Relaxed structures from a DFT study of SiH2Br2 adsorbed on Si-terminated C49-TiSi2(021) (axes a < c < b)

They can include metastable forms and reference structures, such as a clean host or a free molecule. Learned potentials proposed many of the starting structures, and made any amorphous part.

A slab (Br2H2Si61Ti30), relaxed in rev-vdW-DF2 with the first 50 atoms held:
95
Lattice="11.7086 0 0 -1.6479 11.592 0 0 0 27.5" pbc="T T F"
Si 1.822 2.099 6
Si 10.859 4.418 6
Si 8.188 6.736 6
Si 5.517 9.055 6
Si 2.845 11.373 6
Si 8.806 2.053 6.371
Si 6.135 4.371 6.371
Si 3.464 6.689 6.371
Si 0.793 9.008 6.371
Si 9.83 11.326 6.371
Ti 7.108 0.096 7.026
Ti 4.437 2.414 7.026
Ti 1.766 4.732 7.026
Ti -0.906 7.051 7.026
Ti 8.132 9.369 7.026
Ti 11.299 2.226 7.299
Ti 8.627 4.544 7.299
Ti 5.956 6.863 7.299
Ti 3.285 9.181 7.299
Ti 0.614 11.499 7.299
Si 9.6 0.269 7.954
Si 6.929 2.587 7.954
Si 4.258 4.906 7.954
Si 1.586 7.224 7.954
Si -1.085 9.543 7.954
Si 4.876 0.222 8.325
Si 2.205 2.541 8.325
Si -0.466 4.859 8.325
Si 8.571 7.177 8.325
Si 5.9 9.496 8.325
Si 0.732 0.844 9.162
Si 9.77 3.162 9.162
Si 7.098 5.481 9.162
Si 4.427 7.799 9.162
Si 1.756 10.117 9.162
Si 7.717 0.797 9.533
Si 5.045 3.115 9.533
Si 2.374 5.434 9.533
Si -0.297 7.752 9.533
Si 8.74 10.07 9.533
Ti 3.347 1.158 10.188
Ti 0.676 3.477 10.188
Ti 9.713 5.795 10.188
Ti 7.042 8.114 10.188
Ti 4.371 10.432 10.188
Ti 10.209 0.97 10.46
Ti 7.538 3.289 10.46
Ti 4.866 5.607 10.46
Ti 2.195 7.926 10.46
Ti -0.476 10.244 10.46
Si 5.846 1.335 11.132
Si 3.166 3.66 11.116
Si 0.501 5.98 11.131
Si 9.54 8.293 11.13
Si 6.861 10.608 11.136
Si 1.122 1.296 11.498
Si 10.184 3.631 11.509
Si 7.521 5.965 11.521
Si 4.832 8.273 11.517
Si 2.17 10.587 11.519
Si 8.705 1.942 12.329
Si 6.07 4.272 12.325
Si 3.368 6.578 12.336
Si 0.697 8.893 12.32
Si 9.723 11.211 12.33
Si 3.914 1.827 12.804
Si 1.255 4.141 12.807
Si 10.281 6.474 12.805
Si 7.62 8.778 12.801
Si 4.939 11.098 12.811
Ti 11.239 2.175 13.348
Ti 8.603 4.474 13.345
Ti 5.895 6.822 13.344
Ti 0.567 11.431 13.348
Ti 3.236 9.115 13.352
Ti 6.436 2.06 13.588
Ti 3.83 4.377 13.559
Ti 1.134 6.673 13.594
Ti 10.158 9.006 13.606
Ti 7.468 11.312 13.615
Si 2.032 2.355 14.319
Si -0.566 4.793 14.346
Si 5.804 9.387 14.346
Si 4.784 0.128 14.36
Si 8.5 7.109 14.376
Si 8.88 2.125 14.647
Si 0.877 9.079 14.639
Si 9.896 11.413 14.648
Si 6.367 4.635 14.674
H 5.262 3.412 14.761
Si 3.536 6.684 14.78
Si 2.795 4.037 15.889
H 1.585 4.58 16.569
Br 3.857 7.22 16.999
Br 4.052 3.178 17.563

A slab (Br2H2Si61Ti30), relaxed in rev-vdW-DF2 with the first 50 atoms held:
95
Lattice="11.7086 0 0 -1.6479 11.592 0 0 0 27.5" pbc="T T F"
Si 1.822 2.099 6
Si 10.859 4.418 6
Si 8.188 6.736 6
Si 5.517 9.055 6
Si 2.845 11.373 6
Si 8.806 2.053 6.371
Si 6.135 4.371 6.371
Si 3.464 6.689 6.371
Si 0.793 9.008 6.371
Si 9.83 11.326 6.371
Ti 7.108 0.096 7.026
Ti 4.437 2.414 7.026
Ti 1.766 4.732 7.026
Ti -0.906 7.051 7.026
Ti 8.132 9.369 7.026
Ti 11.299 2.226 7.299
Ti 8.627 4.544 7.299
Ti 5.956 6.863 7.299
Ti 3.285 9.181 7.299
Ti 0.614 11.499 7.299
Si 9.6 0.269 7.954
Si 6.929 2.587 7.954
Si 4.258 4.906 7.954
Si 1.586 7.224 7.954
Si -1.085 9.543 7.954
Si 4.876 0.222 8.325
Si 2.205 2.541 8.325
Si -0.466 4.859 8.325
Si 8.571 7.177 8.325
Si 5.9 9.496 8.325
Si 0.732 0.844 9.162
Si 9.77 3.162 9.162
Si 7.098 5.481 9.162
Si 4.427 7.799 9.162
Si 1.756 10.117 9.162
Si 7.717 0.797 9.533
Si 5.045 3.115 9.533
Si 2.374 5.434 9.533
Si -0.297 7.752 9.533
Si 8.74 10.07 9.533
Ti 3.347 1.158 10.188
Ti 0.676 3.477 10.188
Ti 9.713 5.795 10.188
Ti 7.042 8.114 10.188
Ti 4.371 10.432 10.188
Ti 10.209 0.97 10.46
Ti 7.538 3.289 10.46
Ti 4.866 5.607 10.46
Ti 2.195 7.926 10.46
Ti -0.476 10.244 10.46
Si 5.843 1.338 11.135
Si 3.174 3.655 11.135
Si 0.502 5.973 11.134
Si 9.539 8.292 11.134
Si 6.867 10.611 11.134
Si 1.148 1.324 11.516
Si 10.186 3.642 11.517
Si 7.515 5.96 11.516
Si 4.844 8.279 11.516
Si 2.173 10.597 11.516
Si 8.716 1.947 12.326
Si 6.043 4.265 12.324
Si 3.373 6.585 12.326
Si 0.702 8.903 12.327
Si 9.739 11.222 12.327
Si 3.925 1.824 12.814
Si 1.255 4.143 12.809
Si 10.293 6.46 12.812
Si 7.618 8.781 12.812
Si 4.948 11.1 12.809
Ti 11.249 2.172 13.34
Ti 8.577 4.49 13.337
Ti 5.909 6.805 13.337
Ti 3.239 9.125 13.34
Ti 0.565 11.444 13.338
Ti 6.461 2.048 13.614
Ti 3.789 4.367 13.614
Ti 1.117 6.685 13.614
Ti 10.156 9.003 13.611
Ti 7.484 11.32 13.614
Si 4.795 0.126 14.366
Si 2.121 2.446 14.366
Si -0.542 4.761 14.365
Si 8.489 7.083 14.352
Si 5.813 9.407 14.365
Si 8.885 2.143 14.643
Si 6.211 4.458 14.642
Si 3.542 6.779 14.643
Si 0.872 9.1 14.643
Si 9.91 11.418 14.643
H 9.037 7.67 17.554
Br 8.799 4.643 17.749
Br 6.061 7.062 17.746
Si 8.189 6.712 18.304
H 8.305 6.845 19.776

A slab (Br2H2Si61Ti30), relaxed in rev-vdW-DF2 with the first 50 atoms held:
95
Lattice="11.7086 0 0 -1.6479 11.592 0 0 0 27.5" pbc="T T F"
Si 1.822 2.099 6
Si 10.859 4.418 6
Si 8.188 6.736 6
Si 5.517 9.055 6
Si 2.845 11.373 6
Si 8.806 2.053 6.371
Si 6.135 4.371 6.371
Si 3.464 6.689 6.371
Si 0.793 9.008 6.371
Si 9.83 11.326 6.371
Ti 7.108 0.096 7.026
Ti 4.437 2.414 7.026
Ti 1.766 4.732 7.026
Ti -0.906 7.051 7.026
Ti 8.132 9.369 7.026
Ti 11.299 2.226 7.299
Ti 8.627 4.544 7.299
Ti 5.956 6.863 7.299
Ti 3.285 9.181 7.299
Ti 0.614 11.499 7.299
Si 9.6 0.269 7.954
Si 6.929 2.587 7.954
Si 4.258 4.906 7.954
Si 1.586 7.224 7.954
Si -1.085 9.543 7.954
Si 4.876 0.222 8.325
Si 2.205 2.541 8.325
Si -0.466 4.859 8.325
Si 8.571 7.177 8.325
Si 5.9 9.496 8.325
Si 0.732 0.844 9.162
Si 9.77 3.162 9.162
Si 7.098 5.481 9.162
Si 4.427 7.799 9.162
Si 1.756 10.117 9.162
Si 7.717 0.797 9.533
Si 5.045 3.115 9.533
Si 2.374 5.434 9.533
Si -0.297 7.752 9.533
Si 8.74 10.07 9.533
Ti 3.347 1.158 10.188
Ti 0.676 3.477 10.188
Ti 9.713 5.795 10.188
Ti 7.042 8.114 10.188
Ti 4.371 10.432 10.188
Ti 10.209 0.97 10.46
Ti 7.538 3.289 10.46
Ti 4.866 5.607 10.46
Ti 2.195 7.926 10.46
Ti -0.476 10.244 10.46
Si 5.849 1.332 11.134
Si 3.165 3.664 11.124
Si 0.5 5.972 11.137
Si 9.549 8.286 11.124
Si 6.861 10.616 11.134
Si 1.153 1.323 11.517
Si 10.185 3.641 11.516
Si 7.513 5.965 11.517
Si 4.832 8.287 11.53
Si 2.182 10.587 11.53
Si 8.715 1.947 12.323
Si 6.045 4.272 12.328
Si 3.367 6.587 12.321
Si 0.705 8.897 12.321
Si 9.745 11.223 12.328
Si 3.921 1.845 12.768
Si 1.249 4.137 12.812
Si 10.286 6.455 12.812
Si 7.641 8.778 12.768
Si 4.943 11.091 12.857
Ti 11.251 2.166 13.336
Ti 8.575 4.488 13.336
Ti 5.903 6.816 13.346
Ti 0.575 11.441 13.346
Ti 3.233 9.121 13.428
Ti 6.461 2.058 13.608
Ti 3.787 4.358 13.601
Ti 1.11 6.675 13.612
Ti 10.147 9 13.601
Ti 7.494 11.323 13.608
Si 4.744 0.221 14.352
Si 2.131 2.434 14.359
Si -0.558 4.754 14.363
Si 8.476 7.089 14.359
Si 5.918 9.365 14.352
Si 8.887 2.145 14.638
Si 6.21 4.468 14.646
Si 3.538 6.726 14.64
Si 0.819 9.086 14.639
Si 9.916 11.414 14.646
H 3.369 9.275 15.659
Si 3.737 9.704 17.058
H 4.705 10.823 17.122
Br 4.585 7.88 18.007
Br 1.808 10.28 18.002

A slab (Br2H2Si61Ti30), relaxed in rev-vdW-DF2 with the first 50 atoms held:
95
Lattice="11.7086 0 0 -1.6479 11.592 0 0 0 27.5" pbc="T T F"
Si 1.822 2.099 6
Si 10.859 4.418 6
Si 8.188 6.736 6
Si 5.517 9.055 6
Si 2.845 11.373 6
Si 8.806 2.053 6.371
Si 6.135 4.371 6.371
Si 3.464 6.689 6.371
Si 0.793 9.008 6.371
Si 9.83 11.326 6.371
Ti 7.108 0.096 7.026
Ti 4.437 2.414 7.026
Ti 1.766 4.732 7.026
Ti -0.906 7.051 7.026
Ti 8.132 9.369 7.026
Ti 11.299 2.226 7.299
Ti 8.627 4.544 7.299
Ti 5.956 6.863 7.299
Ti 3.285 9.181 7.299
Ti 0.614 11.499 7.299
Si 9.6 0.269 7.954
Si 6.929 2.587 7.954
Si 4.258 4.906 7.954
Si 1.586 7.224 7.954
Si -1.085 9.543 7.954
Si 4.876 0.222 8.325
Si 2.205 2.541 8.325
Si -0.466 4.859 8.325
Si 8.571 7.177 8.325
Si 5.9 9.496 8.325
Si 0.732 0.844 9.162
Si 9.77 3.162 9.162
Si 7.098 5.481 9.162
Si 4.427 7.799 9.162
Si 1.756 10.117 9.162
Si 7.717 0.797 9.533
Si 5.045 3.115 9.533
Si 2.374 5.434 9.533
Si -0.297 7.752 9.533
Si 8.74 10.07 9.533
Ti 3.347 1.158 10.188
Ti 0.676 3.477 10.188
Ti 9.713 5.795 10.188
Ti 7.042 8.114 10.188
Ti 4.371 10.432 10.188
Ti 10.209 0.97 10.46
Ti 7.538 3.289 10.46
Ti 4.866 5.607 10.46
Ti 2.195 7.926 10.46
Ti -0.476 10.244 10.46
Si 5.844 1.337 11.136
Si 3.172 3.656 11.136
Si 0.501 5.975 11.136
Si 9.54 8.292 11.136
Si 6.867 10.611 11.136
Si 1.148 1.323 11.515
Si 10.185 3.641 11.516
Si 7.514 5.96 11.515
Si 4.843 8.278 11.515
Si 2.171 10.596 11.515
Si 8.714 1.946 12.327
Si 6.044 4.265 12.328
Si 3.371 6.582 12.32
Si 0.699 8.901 12.321
Si 9.738 11.22 12.328
Si 3.924 1.825 12.812
Si 1.254 4.143 12.815
Si 10.291 6.461 12.815
Si 7.622 8.779 12.812
Si 4.947 11.096 12.816
Ti 11.25 2.171 13.337
Ti 8.579 4.489 13.338
Ti 5.908 6.807 13.335
Ti 3.234 9.123 13.331
Ti 0.565 11.443 13.335
Ti 6.459 2.047 13.615
Ti 3.789 4.37 13.616
Ti 1.12 6.687 13.617
Ti 10.159 9.003 13.618
Ti 7.484 11.321 13.615
Si 4.785 0.126 14.363
Si 2.123 2.446 14.368
Si -0.548 4.764 14.367
Si 8.487 7.083 14.369
Si 5.819 9.394 14.364
Si 8.886 2.144 14.643
Si 6.215 4.464 14.645
Si 3.542 6.783 14.64
Si 0.876 9.099 14.64
Si 9.911 11.419 14.645
H 4.44 10.496 16.991
Br 4.388 7.617 17.976
Br 1.606 9.996 17.989
Si 3.82 9.768 18.127
H 4.248 10.26 19.459

A slab (Br2H2Si61Ti30), relaxed in rev-vdW-DF2 with the first 50 atoms held:
95
Lattice="11.7086 0 0 -1.6479 11.592 0 0 0 27.5" pbc="T T F"
Si 1.822 2.099 6
Si 10.859 4.418 6
Si 8.188 6.736 6
Si 5.517 9.055 6
Si 2.845 11.373 6
Si 8.806 2.053 6.371
Si 6.135 4.371 6.371
Si 3.464 6.689 6.371
Si 0.793 9.008 6.371
Si 9.83 11.326 6.371
Ti 7.108 0.096 7.026
Ti 4.437 2.414 7.026
Ti 1.766 4.732 7.026
Ti -0.906 7.051 7.026
Ti 8.132 9.369 7.026
Ti 11.299 2.226 7.299
Ti 8.627 4.544 7.299
Ti 5.956 6.863 7.299
Ti 3.285 9.181 7.299
Ti 0.614 11.499 7.299
Si 9.6 0.269 7.954
Si 6.929 2.587 7.954
Si 4.258 4.906 7.954
Si 1.586 7.224 7.954
Si -1.085 9.543 7.954
Si 4.876 0.222 8.325
Si 2.205 2.541 8.325
Si -0.466 4.859 8.325
Si 8.571 7.177 8.325
Si 5.9 9.496 8.325
Si 0.732 0.844 9.162
Si 9.77 3.162 9.162
Si 7.098 5.481 9.162
Si 4.427 7.799 9.162
Si 1.756 10.117 9.162
Si 7.717 0.797 9.533
Si 5.045 3.115 9.533
Si 2.374 5.434 9.533
Si -0.297 7.752 9.533
Si 8.74 10.07 9.533
Ti 3.347 1.158 10.188
Ti 0.676 3.477 10.188
Ti 9.713 5.795 10.188
Ti 7.042 8.114 10.188
Ti 4.371 10.432 10.188
Ti 10.209 0.97 10.46
Ti 7.538 3.289 10.46
Ti 4.866 5.607 10.46
Ti 2.195 7.926 10.46
Ti -0.476 10.244 10.46
Si 5.844 1.337 11.136
Si 3.172 3.656 11.137
Si 0.502 5.974 11.136
Si 9.54 8.292 11.137
Si 6.867 10.611 11.136
Si 1.148 1.323 11.516
Si 10.185 3.641 11.516
Si 7.514 5.96 11.516
Si 4.843 8.278 11.515
Si 2.171 10.597 11.515
Si 8.714 1.946 12.327
Si 6.043 4.265 12.328
Si 3.371 6.582 12.321
Si 0.699 8.901 12.321
Si 9.738 11.22 12.328
Si 3.924 1.825 12.812
Si 1.254 4.142 12.815
Si 10.291 6.461 12.815
Si 7.621 8.779 12.812
Si 4.947 11.096 12.816
Ti 11.25 2.171 13.338
Ti 8.579 4.489 13.338
Ti 5.907 6.807 13.335
Ti 3.234 9.123 13.33
Ti 0.565 11.443 13.335
Ti 6.46 2.047 13.615
Ti 3.79 4.369 13.618
Ti 1.12 6.687 13.618
Ti 10.159 9.004 13.618
Ti 7.483 11.32 13.615
Si 4.785 0.126 14.363
Si 2.123 2.445 14.368
Si -0.548 4.764 14.367
Si 8.488 7.083 14.368
Si 5.817 9.391 14.362
Si 8.886 2.143 14.643
Si 6.216 4.465 14.644
Si 3.542 6.784 14.64
Si 0.875 9.098 14.641
Si 9.911 11.419 14.644
H 4.405 10.458 16.973
Br 4.354 7.588 17.986
Br 1.58 9.975 17.994
Si 3.794 9.742 18.121
H 4.23 10.245 19.447
